Relaxed structures: MgIn2TiN4

In MgIn2TiN4, one In atom in 8 was replaced by Ge or Cd. All runs used one cell of 32 atoms, in which the atoms and the lattice relaxed.

Ge substituting for In in MgIn2TiN4 (P-6m2), 1 in 8, relaxed in PBEsol (VASP):
{"group": "P3m1", "cell": {"a": 7.002, "c": 9.708}, "sites": [["Ge", "1a", 0, 0, 0.7129], ["In", "1a", 0, 0, 0.2726], ["In", "3d", 0.0025, 0.5013, 0.738], ["In", "3d", 0.5007, 0.0014, 0.2766], ["Mg", "1c", "2/3", "1/3", 0.5148], ["Mg", "3d", 0.1683, 0.3366, 0.5131], ["N", "1a", 0, 0, 0.5134], ["N", "1b", "1/3", "2/3", 0.9775], ["N", "1c", "2/3", "1/3", 0.2123], ["N", "1c", "2/3", "1/3", 0.7798], ["N", "3d", 0.1494, 0.2988, 0.7652], ["N", "3d", 0.1672, 0.3344, 0.2124], ["N", "3d", 0.3303, 0.1652, 0.9963], ["N", "3d", 0.5001, 0.0002, 0.503], ["Ti", "1c", "2/3", "1/3", 0.0016], ["Ti", "3d", 0.1637, 0.3275, 0.0006]]}

Cd substituting for In in MgIn2TiN4 (P-6m2), 1 in 8, spin-polarized, relaxed in PBEsol (VASP):
{"group": "P3m1", "cell": {"a": 7.048, "c": 9.843}, "sites": [["Cd", "1a", 0, 0, 0.7311], ["In", "1a", 0, 0, 0.2694], ["In", "3d", 0.002, 0.501, 0.2723], ["In", "3d", 0.5006, 0.0012, 0.7279], ["Mg", "1c", "2/3", "1/3", 0.4968], ["Mg", "3d", 0.1649, 0.3298, 0.5034], ["N", "1a", 0, 0, 0.4914], ["N", "1b", "1/3", "2/3", 0.0013], ["N", "1c", "2/3", "1/3", 0.218], ["N", "1c", "2/3", "1/3", 0.7867], ["N", "3d", 0.0007, 0.5003, 0.5007], ["N", "3d", 0.1675, 0.3349, 0.212], ["N", "3d", 0.1714, 0.3427, 0.7897], ["N", "3d", 0.3357, 0.1678, 0.0001], ["Ti", "1c", "2/3", "1/3", 0.0011], ["Ti", "3d", 0.1657, 0.3314, 0.9953]]}
